Relaxed structures from a DFT study of Co at the Σ11 (332)[1-10] symmetric tilt grain boundary in fcc Cu

They can include metastable forms and reference structures, such as a clean host or a free molecule. Learned potentials proposed many of the starting structures, and made any amorphous part.

A periodic cell (CoCu247, net moment 1.9 μB), relaxed in r2SCAN with the first 40 atoms held:
248
Lattice="10.1135 0 0 5.0567 11.8591 0 0 0 24.1077" pbc="T T T"
Cu 1.264 0.145 0.593
Cu 3.793 0.145 0.593
Cu 6.321 0.145 0.593
Cu 8.849 0.145 0.593
Cu 2.528 2.314 0.646
Cu 5.057 2.314 0.646
Cu 7.585 2.314 0.646
Cu 10.113 2.314 0.646
Cu 3.793 4.415 1.07
Cu 6.321 4.415 1.07
Cu 8.849 4.415 1.07
Cu 11.377 4.415 1.07
Cu 5.057 6.715 1.414
Cu 7.585 6.715 1.414
Cu 10.113 6.715 1.414
Cu 12.641 6.715 1.414
Cu 6.321 8.959 1.498
Cu 8.849 8.959 1.498
Cu 11.377 8.959 1.498
Cu 13.906 8.959 1.498
Cu 3.793 3.03 22.609
Cu 6.321 3.03 22.609
Cu 8.849 3.03 22.609
Cu 11.377 3.03 22.609
Cu 2.528 0.786 22.694
Cu 5.057 0.786 22.694
Cu 7.585 0.786 22.694
Cu 10.113 0.786 22.694
Cu 6.321 10.344 23.037
Cu 8.849 10.344 23.037
Cu 11.377 10.344 23.037
Cu 13.906 10.344 23.037
Cu 3.793 6.074 23.515
Cu 6.321 6.074 23.515
Cu 8.849 6.074 23.515
Cu 11.377 6.074 23.515
Cu 5.057 8.244 23.462
Cu 7.585 8.244 23.462
Cu 10.113 8.244 23.462
Cu 12.641 8.244 23.462
Cu 5.056 10.946 2.364
Cu 7.585 10.946 2.364
Cu 10.113 10.945 2.363
Cu 12.642 10.945 2.364
Cu 1.264 1.304 2.699
Cu 3.792 1.305 2.698
Cu 6.321 1.305 2.697
Cu 8.849 1.304 2.698
Cu 2.527 3.448 2.984
Cu 5.056 3.448 2.985
Cu 7.584 3.448 2.985
Cu 10.113 3.448 2.983
Cu 3.792 5.649 3.296
Cu 6.32 5.649 3.296
Cu 8.848 5.649 3.296
Cu 11.377 5.648 3.295
Cu 5.056 7.882 3.577
Cu 7.584 7.882 3.577
Cu 10.112 7.882 3.576
Cu 12.641 7.882 3.577
Cu 6.319 9.934 4.186
Cu 8.848 9.934 4.186
Cu 11.376 9.933 4.183
Cu 13.904 9.934 4.187
Cu 2.527 0.225 4.618
Cu 5.055 0.225 4.614
Cu 7.584 0.226 4.615
Cu 10.112 0.225 4.618
Cu 1.262 2.405 4.92
Cu 3.789 2.407 4.918
Cu 6.319 2.407 4.919
Cu 8.849 2.408 4.918
Cu 2.526 4.588 5.209
Cu 5.054 4.59 5.21
Cu 7.582 4.59 5.21
Cu 10.11 4.588 5.208
Cu 3.791 6.784 5.517
Cu 6.318 6.784 5.518
Cu 8.847 6.784 5.517
Cu 11.376 6.782 5.514
Cu 5.056 8.896 6.025
Cu 7.584 8.895 6.026
Cu 10.113 8.893 6.023
Cu 12.64 8.895 6.026
Cu 6.322 11.002 6.541
Cu 8.851 11.003 6.54
Cu 11.379 11.003 6.53
Cu 13.905 11.003 6.541
Cu 2.527 1.337 6.846
Cu 5.055 1.34 6.839
Cu 7.587 1.34 6.839
Cu 10.111 1.336 6.847
Cu 3.789 3.52 7.134
Cu 6.318 3.521 7.134
Cu 8.845 3.52 7.133
Cu 11.373 3.519 7.133
Cu 2.526 5.699 7.433
Cu 5.054 5.703 7.438
Cu 7.581 5.704 7.437
Cu 10.109 5.699 7.433
Cu 11.378 7.848 7.859
Cu 3.792 7.855 7.862
Cu 6.321 7.859 7.864
Cu 8.848 7.856 7.863
Cu 5.057 9.905 8.484
Cu 7.592 9.907 8.488
Cu 10.127 9.9 8.475
Cu 12.642 9.9 8.486
Cu 6.319 0.279 8.743
Cu 1.257 0.279 8.762
Cu 3.793 0.282 8.762
Cu 8.839 0.277 8.764
Cu 2.516 2.481 9.069
Cu 5.046 2.478 9.068
Cu 7.573 2.479 9.069
Cu 10.101 2.479 9.069
Cu 3.786 4.623 9.355
Cu 6.311 4.624 9.356
Cu 8.837 4.623 9.354
Cu 11.368 4.624 9.354
Cu 5.053 6.849 9.685
Cu 7.577 6.846 9.685
Cu 10.105 6.835 9.677
Cu 12.641 6.836 9.677
Cu 3.787 8.826 10.568
Cu 6.318 8.832 10.567
Cu 8.851 8.821 10.565
Cu 11.377 8.791 10.581
Cu 5.038 11.075 10.646
Cu 7.569 11.082 10.648
Co 10.062 11.052 10.646
Cu 12.606 11.069 10.648
Cu 1.244 1.523 10.989
Cu 3.765 1.536 10.992
Cu 6.29 1.5 10.977
Cu 8.828 1.517 10.987
Cu 2.511 3.632 11.406
Cu 5.046 3.623 11.405
Cu 7.568 3.614 11.403
Cu 10.099 3.623 11.404
Cu 3.785 5.795 11.458
Cu 6.312 5.792 11.459
Cu 8.838 5.791 11.456
Cu 11.367 5.802 11.456
Cu 13.902 11.721 12.649
Cu 5.06 9.554 12.705
Cu 7.594 9.559 12.703
Cu 10.124 9.556 12.707
Cu 12.645 9.551 12.706
Cu 6.318 11.724 12.65
Cu 8.854 11.737 12.652
Cu 11.381 11.725 12.666
Cu 11.382 7.449 13.128
Cu 3.797 7.452 13.123
Cu 6.327 7.454 13.119
Cu 8.854 7.453 13.118
Cu 1.26 2.906 13.544
Cu 3.788 2.906 13.545
Cu 6.318 2.907 13.549
Cu 8.846 2.908 13.545
Cu 2.523 5.152 13.463
Cu 5.052 5.15 13.464
Cu 7.581 5.15 13.463
Cu 10.109 5.152 13.462
Cu 2.525 0.924 14.423
Cu 5.057 0.926 14.428
Cu 7.589 0.927 14.427
Cu 10.112 0.923 14.419
Cu 6.322 10.56 14.753
Cu 8.851 10.562 14.751
Cu 11.38 10.56 14.763
Cu 13.907 10.561 14.754
Cu 5.059 8.415 15.039
Cu 7.587 8.415 15.037
Cu 10.115 8.415 15.04
Cu 12.644 8.415 15.04
Cu 3.791 6.214 15.349
Cu 6.319 6.214 15.348
Cu 8.847 6.215 15.347
Cu 11.375 6.212 15.351
Cu 2.528 3.981 15.627
Cu 5.056 3.98 15.627
Cu 7.585 3.981 15.627
Cu 10.114 3.982 15.626
Cu 1.263 1.931 16.244
Cu 3.791 1.931 16.245
Cu 6.322 1.931 16.246
Cu 8.852 1.932 16.247
Cu 5.059 11.637 16.67
Cu 7.587 11.637 16.67
Cu 10.115 11.637 16.673
Cu 12.644 11.637 16.672
Cu 6.323 9.455 16.973
Cu 8.851 9.455 16.972
Cu 11.38 9.454 16.977
Cu 13.909 9.455 16.974
Cu 5.057 7.272 17.264
Cu 7.584 7.272 17.263
Cu 10.113 7.271 17.265
Cu 12.641 7.271 17.265
Cu 3.793 5.078 17.571
Cu 6.322 5.078 17.57
Cu 8.85 5.079 17.571
Cu 11.378 5.078 17.572
Cu 2.528 2.969 18.083
Cu 5.057 2.969 18.083
Cu 7.585 2.97 18.084
Cu 10.114 2.97 18.085
Cu 1.264 0.858 18.59
Cu 3.792 0.858 18.591
Cu 6.32 0.858 18.592
Cu 8.849 0.858 18.59
Cu 5.057 10.523 18.897
Cu 7.586 10.522 18.897
Cu 10.114 10.522 18.898
Cu 12.642 10.522 18.897
Cu 3.791 8.339 19.188
Cu 6.319 8.339 19.188
Cu 8.848 8.339 19.187
Cu 11.376 8.338 19.19
Cu 5.056 6.159 19.492
Cu 7.584 6.159 19.492
Cu 10.112 6.158 19.493
Cu 12.641 6.159 19.493
Cu 3.792 4.008 19.922
Cu 6.32 4.008 19.923
Cu 8.848 4.008 19.923
Cu 11.378 4.008 19.924
Cu 2.528 1.955 20.532
Cu 5.056 1.955 20.532
Cu 7.585 1.955 20.532
Cu 10.113 1.955 20.531
Cu 6.322 11.581 20.811
Cu 8.85 11.581 20.811
Cu 11.379 11.581 20.811
Cu 13.907 11.581 20.811
Cu 5.057 9.38 21.122
Cu 7.585 9.38 21.122
Cu 10.113 9.38 21.122
Cu 12.642 9.38 21.122
Cu 3.793 7.236 21.41
Cu 6.321 7.236 21.41
Cu 8.849 7.236 21.41
Cu 11.378 7.236 21.411
Cu 2.529 5.017 21.745
Cu 5.057 5.017 21.744
Cu 7.585 5.017 21.745
Cu 10.113 5.017 21.745

A periodic cell (CoCu247, net moment 1.9 μB), relaxed in r2SCAN with the first 40 atoms held:
248
Lattice="10.1135 0 0 5.0567 11.8591 0 0 0 24.1077" pbc="T T T"
Cu 1.264 0.145 0.593
Cu 3.793 0.145 0.593
Cu 6.321 0.145 0.593
Cu 8.849 0.145 0.593
Cu 2.528 2.314 0.646
Cu 5.057 2.314 0.646
Cu 7.585 2.314 0.646
Cu 10.113 2.314 0.646
Cu 3.793 4.415 1.07
Cu 6.321 4.415 1.07
Cu 8.849 4.415 1.07
Cu 11.377 4.415 1.07
Cu 5.057 6.715 1.414
Cu 7.585 6.715 1.414
Cu 10.113 6.715 1.414
Cu 12.641 6.715 1.414
Cu 6.321 8.959 1.498
Cu 8.849 8.959 1.498
Cu 11.377 8.959 1.498
Cu 13.906 8.959 1.498
Cu 3.793 3.03 22.609
Cu 6.321 3.03 22.609
Cu 8.849 3.03 22.609
Cu 11.377 3.03 22.609
Cu 2.528 0.786 22.694
Cu 5.057 0.786 22.694
Cu 7.585 0.786 22.694
Cu 10.113 0.786 22.694
Cu 6.321 10.344 23.037
Cu 8.849 10.344 23.037
Cu 11.377 10.344 23.037
Cu 13.906 10.344 23.037
Cu 3.793 6.074 23.515
Cu 6.321 6.074 23.515
Cu 8.849 6.074 23.515
Cu 11.377 6.074 23.515
Cu 5.057 8.244 23.462
Cu 7.585 8.244 23.462
Cu 10.113 8.244 23.462
Cu 12.641 8.244 23.462
Cu 5.057 10.946 2.364
Cu 7.586 10.946 2.365
Cu 10.114 10.946 2.365
Cu 12.641 10.946 2.365
Cu 1.264 1.305 2.698
Cu 3.793 1.306 2.698
Cu 6.321 1.306 2.698
Cu 8.849 1.305 2.698
Cu 2.528 3.45 2.985
Cu 7.585 3.449 2.985
Cu 10.113 3.448 2.982
Cu 5.056 3.45 2.986
Cu 3.792 5.651 3.296
Cu 6.321 5.651 3.297
Cu 8.849 5.651 3.295
Cu 11.378 5.651 3.296
Cu 5.056 7.884 3.578
Cu 7.585 7.884 3.576
Cu 10.113 7.884 3.577
Cu 12.642 7.884 3.576
Cu 6.321 9.936 4.187
Cu 8.849 9.935 4.189
Cu 11.376 9.935 4.189
Cu 13.904 9.936 4.187
Cu 2.527 0.228 4.617
Cu 5.055 0.229 4.616
Cu 7.583 0.228 4.616
Cu 10.112 0.228 4.617
Cu 1.263 2.408 4.92
Cu 3.791 2.409 4.921
Cu 6.319 2.409 4.921
Cu 8.848 2.408 4.92
Cu 2.528 4.592 5.21
Cu 5.056 4.593 5.212
Cu 7.585 4.592 5.21
Cu 10.113 4.589 5.204
Cu 3.793 6.787 5.518
Cu 6.321 6.787 5.518
Cu 8.849 6.785 5.515
Cu 11.379 6.786 5.515
Cu 5.057 8.899 6.025
Cu 7.586 8.897 6.028
Cu 10.113 8.894 6.032
Cu 12.641 8.897 6.028
Cu 6.321 11.007 6.538
Cu 8.85 11.007 6.537
Cu 11.376 11.007 6.538
Cu 13.905 11.007 6.538
Cu 2.529 1.341 6.845
Cu 5.057 1.342 6.845
Cu 7.585 1.341 6.845
Cu 10.114 1.342 6.846
Cu 3.794 3.525 7.135
Cu 6.323 3.525 7.135
Cu 8.85 3.524 7.132
Cu 11.38 3.524 7.133
Cu 2.532 5.707 7.437
Cu 5.058 5.706 7.439
Cu 7.584 5.707 7.437
Cu 10.115 5.701 7.426
Cu 8.848 7.848 7.872
Cu 11.38 7.849 7.872
Cu 3.796 7.86 7.865
Cu 6.319 7.86 7.865
Cu 5.056 9.913 8.479
Cu 7.586 9.909 8.478
Cu 10.113 9.904 8.48
Cu 12.64 9.909 8.479
Cu 1.264 0.286 8.76
Cu 3.792 0.282 8.759
Cu 6.32 0.282 8.759
Cu 8.848 0.286 8.76
Cu 2.528 2.487 9.07
Cu 5.058 2.483 9.07
Cu 7.589 2.487 9.069
Cu 10.115 2.491 9.07
Cu 8.851 4.644 9.348
Cu 11.378 4.644 9.349
Cu 3.795 4.628 9.357
Cu 6.32 4.628 9.357
Cu 5.055 6.85 9.69
Cu 7.566 6.853 9.695
Co 10.113 6.87 9.72
Cu 12.658 6.852 9.693
Cu 3.793 8.84 10.564
Cu 6.313 8.841 10.563
Cu 8.84 8.837 10.561
Cu 11.38 8.835 10.563
Cu 5.054 11.083 10.643
Cu 7.581 11.081 10.643
Cu 10.111 11.077 10.642
Cu 12.641 11.081 10.643
Cu 1.266 1.523 10.989
Cu 3.794 1.519 10.986
Cu 6.325 1.518 10.985
Cu 8.854 1.523 10.988
Cu 2.529 3.621 11.405
Cu 5.057 3.616 11.407
Cu 7.585 3.62 11.405
Cu 10.114 3.628 11.398
Cu 3.797 5.786 11.464
Cu 6.314 5.785 11.464
Cu 8.838 5.789 11.462
Cu 11.386 5.79 11.463
Cu 6.317 11.72 12.648
Cu 8.846 11.718 12.647
Cu 11.374 11.718 12.647
Cu 13.903 11.72 12.648
Cu 10.11 9.55 12.7
Cu 5.054 9.55 12.706
Cu 7.581 9.552 12.704
Cu 12.64 9.552 12.704
Cu 3.788 7.448 13.125
Cu 6.317 7.448 13.124
Cu 8.846 7.451 13.121
Cu 11.373 7.451 13.122
Cu 1.263 2.904 13.543
Cu 3.792 2.903 13.548
Cu 6.32 2.903 13.548
Cu 8.85 2.904 13.543
Cu 2.527 5.146 13.469
Cu 5.054 5.146 13.47
Cu 7.581 5.146 13.469
Cu 10.111 5.151 13.463
Cu 2.526 0.919 14.417
Cu 5.055 0.918 14.417
Cu 7.583 0.919 14.417
Cu 10.111 0.92 14.418
Cu 6.318 10.558 14.753
Cu 8.847 10.557 14.752
Cu 11.374 10.556 14.752
Cu 13.903 10.558 14.753
Cu 5.054 8.412 15.041
Cu 7.583 8.412 15.039
Cu 10.111 8.412 15.04
Cu 12.638 8.412 15.039
Cu 8.846 6.212 15.349
Cu 11.375 6.212 15.35
Cu 3.79 6.212 15.352
Cu 6.318 6.212 15.352
Cu 2.528 3.978 15.631
Cu 5.056 3.978 15.63
Cu 7.584 3.978 15.631
Cu 10.113 3.98 15.626
Cu 1.263 1.928 16.24
Cu 3.791 1.927 16.24
Cu 6.32 1.927 16.24
Cu 8.848 1.928 16.241
Cu 5.056 11.635 16.669
Cu 7.585 11.635 16.668
Cu 10.113 11.635 16.668
Cu 12.641 11.634 16.668
Cu 6.321 9.453 16.974
Cu 8.849 9.454 16.974
Cu 11.377 9.454 16.974
Cu 13.905 9.453 16.974
Cu 5.055 7.271 17.266
Cu 7.584 7.271 17.265
Cu 10.112 7.27 17.265
Cu 12.64 7.271 17.265
Cu 3.792 5.077 17.573
Cu 6.321 5.077 17.573
Cu 8.849 5.077 17.572
Cu 11.378 5.077 17.572
Cu 2.527 2.966 18.081
Cu 5.056 2.967 18.08
Cu 7.584 2.966 18.082
Cu 10.112 2.967 18.08
Cu 1.262 0.856 18.588
Cu 3.79 0.856 18.589
Cu 6.319 0.856 18.589
Cu 8.847 0.856 18.588
Cu 5.056 10.521 18.896
Cu 7.584 10.522 18.897
Cu 10.112 10.522 18.896
Cu 12.641 10.521 18.897
Cu 3.79 8.339 19.189
Cu 6.318 8.339 19.189
Cu 8.847 8.338 19.188
Cu 11.375 8.339 19.188
Cu 5.055 6.158 19.494
Cu 7.583 6.158 19.493
Cu 10.112 6.157 19.493
Cu 12.64 6.158 19.493
Cu 3.791 4.006 19.922
Cu 6.32 4.006 19.922
Cu 8.848 4.006 19.922
Cu 11.376 4.006 19.922
Cu 2.527 1.954 20.531
Cu 5.055 1.953 20.53
Cu 7.584 1.954 20.53
Cu 10.112 1.953 20.53
Cu 6.321 11.581 20.81
Cu 8.849 11.581 20.811
Cu 11.378 11.581 20.811
Cu 13.906 11.581 20.81
Cu 5.056 9.38 21.122
Cu 7.585 9.38 21.122
Cu 10.113 9.38 21.122
Cu 12.641 9.38 21.122
Cu 3.793 7.236 21.411
Cu 6.321 7.236 21.411
Cu 8.849 7.236 21.411
Cu 11.378 7.236 21.41
Cu 2.528 5.016 21.745
Cu 5.057 5.016 21.745
Cu 7.585 5.017 21.744
Cu 10.113 5.016 21.744

A periodic cell (CoCu247, net moment 1.9 μB), relaxed in r2SCAN with the first 40 atoms held:
248
Lattice="10.1135 0 0 5.0567 11.8591 0 0 0 24.1077" pbc="T T T"
Cu 1.264 0.145 0.593
Cu 3.793 0.145 0.593
Cu 6.321 0.145 0.593
Cu 8.849 0.145 0.593
Cu 2.528 2.314 0.646
Cu 5.057 2.314 0.646
Cu 7.585 2.314 0.646
Cu 10.113 2.314 0.646
Cu 3.793 4.415 1.07
Cu 6.321 4.415 1.07
Cu 8.849 4.415 1.07
Cu 11.377 4.415 1.07
Cu 5.057 6.715 1.414
Cu 7.585 6.715 1.414
Cu 10.113 6.715 1.414
Cu 12.641 6.715 1.414
Cu 6.321 8.959 1.498
Cu 8.849 8.959 1.498
Cu 11.377 8.959 1.498
Cu 13.906 8.959 1.498
Cu 3.793 3.03 22.609
Cu 6.321 3.03 22.609
Cu 8.849 3.03 22.609
Cu 11.377 3.03 22.609
Cu 2.528 0.786 22.694
Cu 5.057 0.786 22.694
Cu 7.585 0.786 22.694
Cu 10.113 0.786 22.694
Cu 6.321 10.344 23.037
Cu 8.849 10.344 23.037
Cu 11.377 10.344 23.037
Cu 13.906 10.344 23.037
Cu 3.793 6.074 23.515
Cu 6.321 6.074 23.515
Cu 8.849 6.074 23.515
Cu 11.377 6.074 23.515
Cu 5.057 8.244 23.462
Cu 7.585 8.244 23.462
Cu 10.113 8.244 23.462
Cu 12.641 8.244 23.462
Cu 5.057 10.946 2.364
Cu 7.585 10.946 2.364
Cu 10.114 10.946 2.364
Cu 12.642 10.946 2.364
Cu 1.264 1.306 2.697
Cu 3.792 1.306 2.698
Cu 6.321 1.306 2.698
Cu 8.849 1.306 2.697
Cu 2.528 3.449 2.985
Cu 5.056 3.449 2.985
Cu 7.584 3.449 2.985
Cu 10.113 3.449 2.985
Cu 3.792 5.65 3.296
Cu 6.32 5.65 3.296
Cu 8.849 5.65 3.296
Cu 11.377 5.649 3.296
Cu 5.056 7.883 3.578
Cu 7.585 7.882 3.578
Cu 10.113 7.882 3.578
Cu 12.642 7.883 3.578
Cu 6.321 9.935 4.186
Cu 8.848 9.934 4.185
Cu 11.377 9.935 4.185
Cu 13.905 9.935 4.186
Cu 2.526 0.227 4.615
Cu 5.055 0.228 4.615
Cu 7.584 0.228 4.615
Cu 10.112 0.227 4.615
Cu 1.262 2.407 4.92
Cu 3.791 2.407 4.921
Cu 6.319 2.407 4.921
Cu 8.848 2.408 4.92
Cu 2.528 4.59 5.21
Cu 5.056 4.59 5.211
Cu 7.584 4.59 5.21
Cu 10.113 4.59 5.21
Cu 3.792 6.785 5.518
Cu 6.321 6.784 5.518
Cu 8.849 6.783 5.517
Cu 11.378 6.783 5.517
Cu 5.056 8.896 6.025
Cu 7.586 8.897 6.028
Cu 10.113 8.896 6.027
Cu 12.64 8.897 6.028
Cu 6.318 11.006 6.536
Cu 8.848 11.006 6.536
Cu 11.378 11.006 6.536
Cu 13.906 11.006 6.537
Cu 2.528 1.34 6.845
Cu 5.057 1.336 6.848
Cu 7.586 1.34 6.845
Cu 10.114 1.339 6.845
Cu 3.795 3.521 7.135
Cu 6.321 3.521 7.135
Cu 8.851 3.522 7.135
Cu 11.379 3.522 7.135
Cu 2.531 5.7 7.437
Cu 5.058 5.702 7.438
Cu 7.585 5.7 7.438
Cu 10.114 5.701 7.438
Cu 3.794 7.854 7.864
Cu 6.32 7.854 7.864
Cu 8.847 7.85 7.864
Cu 11.381 7.85 7.862
Cu 5.056 9.905 8.48
Cu 7.582 9.906 8.478
Co 10.114 9.905 8.478
Cu 12.645 9.905 8.479
Cu 1.262 0.281 8.761
Cu 3.79 0.281 8.763
Cu 6.322 0.281 8.762
Cu 8.85 0.281 8.761
Cu 2.529 2.482 9.071
Cu 5.058 2.482 9.072
Cu 7.586 2.482 9.071
Cu 10.115 2.483 9.071
Cu 3.792 4.627 9.356
Cu 6.32 4.626 9.356
Cu 8.849 4.628 9.356
Cu 11.377 4.627 9.356
Cu 5.055 6.848 9.687
Cu 7.582 6.846 9.687
Cu 10.112 6.849 9.687
Cu 12.64 6.846 9.687
Cu 3.79 8.829 10.567
Cu 6.318 8.829 10.566
Cu 8.847 8.831 10.563
Cu 11.373 8.832 10.563
Cu 5.054 11.075 10.643
Cu 7.583 11.074 10.643
Cu 10.11 11.082 10.648
Cu 12.639 11.075 10.643
Cu 1.267 1.52 10.988
Cu 3.794 1.523 10.992
Cu 6.324 1.522 10.992
Cu 8.852 1.52 10.988
Cu 2.527 3.623 11.407
Cu 5.056 3.623 11.406
Cu 7.585 3.623 11.406
Cu 10.113 3.623 11.405
Cu 3.79 5.793 11.459
Cu 6.319 5.793 11.459
Cu 8.847 5.792 11.459
Cu 11.375 5.792 11.459
Cu 6.318 11.717 12.647
Cu 8.845 11.718 12.649
Cu 11.375 11.718 12.649
Cu 13.903 11.717 12.647
Cu 7.583 9.549 12.705
Cu 12.64 9.549 12.705
Cu 5.055 9.55 12.704
Cu 10.111 9.551 12.707
Cu 3.789 7.45 13.123
Cu 6.318 7.45 13.123
Cu 8.846 7.45 13.123
Cu 11.375 7.45 13.123
Cu 1.263 2.905 13.547
Cu 3.791 2.906 13.548
Cu 6.32 2.906 13.549
Cu 8.849 2.905 13.547
Cu 2.526 5.15 13.465
Cu 7.582 5.15 13.465
Cu 10.111 5.15 13.465
Cu 5.054 5.151 13.464
Cu 2.525 0.92 14.417
Cu 5.054 0.92 14.417
Cu 7.584 0.92 14.417
Cu 10.111 0.919 14.417
Cu 6.318 10.559 14.753
Cu 8.846 10.558 14.754
Cu 11.376 10.558 14.754
Cu 13.904 10.558 14.753
Cu 5.054 8.413 15.039
Cu 7.583 8.413 15.04
Cu 10.111 8.413 15.04
Cu 12.64 8.413 15.041
Cu 3.789 6.213 15.35
Cu 6.318 6.213 15.349
Cu 8.846 6.212 15.35
Cu 11.375 6.212 15.35
Cu 2.527 3.98 15.629
Cu 5.056 3.981 15.628
Cu 7.584 3.98 15.629
Cu 10.113 3.98 15.628
Cu 1.263 1.929 16.24
Cu 3.791 1.929 16.239
Cu 6.32 1.929 16.239
Cu 8.848 1.929 16.24
Cu 5.056 11.636 16.669
Cu 7.584 11.636 16.669
Cu 10.113 11.636 16.668
Cu 12.641 11.636 16.669
Cu 6.321 9.455 16.974
Cu 8.849 9.454 16.974
Cu 11.378 9.454 16.974
Cu 13.906 9.455 16.974
Cu 5.055 7.271 17.265
Cu 7.584 7.271 17.265
Cu 10.112 7.271 17.265
Cu 12.64 7.271 17.265
Cu 3.792 5.078 17.572
Cu 6.321 5.078 17.572
Cu 8.849 5.077 17.572
Cu 11.377 5.077 17.572
Cu 2.527 2.967 18.08
Cu 5.056 2.968 18.08
Cu 7.584 2.967 18.08
Cu 10.112 2.968 18.081
Cu 1.262 0.857 18.589
Cu 3.79 0.857 18.588
Cu 6.319 0.857 18.588
Cu 8.847 0.857 18.589
Cu 5.056 10.522 18.896
Cu 7.584 10.522 18.896
Cu 10.113 10.522 18.896
Cu 12.641 10.522 18.896
Cu 3.79 8.339 19.188
Cu 6.319 8.339 19.188
Cu 8.847 8.339 19.188
Cu 11.375 8.339 19.188
Cu 5.055 6.158 19.493
Cu 7.583 6.158 19.493
Cu 10.112 6.158 19.493
Cu 12.64 6.158 19.493
Cu 3.791 4.007 19.921
Cu 6.319 4.007 19.921
Cu 8.848 4.007 19.921
Cu 11.376 4.007 19.922
Cu 2.527 1.954 20.53
Cu 5.055 1.954 20.53
Cu 7.584 1.954 20.53
Cu 10.112 1.954 20.531
Cu 6.321 11.581 20.811
Cu 8.85 11.581 20.811
Cu 11.378 11.581 20.81
Cu 13.906 11.581 20.811
Cu 5.056 9.38 21.122
Cu 7.585 9.38 21.122
Cu 10.113 9.38 21.122
Cu 12.641 9.38 21.122
Cu 3.793 7.236 21.41
Cu 6.321 7.236 21.41
Cu 8.849 7.236 21.411
Cu 11.378 7.236 21.411
Cu 2.528 5.017 21.744
Cu 5.057 5.017 21.744
Cu 7.585 5.016 21.744
Cu 10.113 5.016 21.744
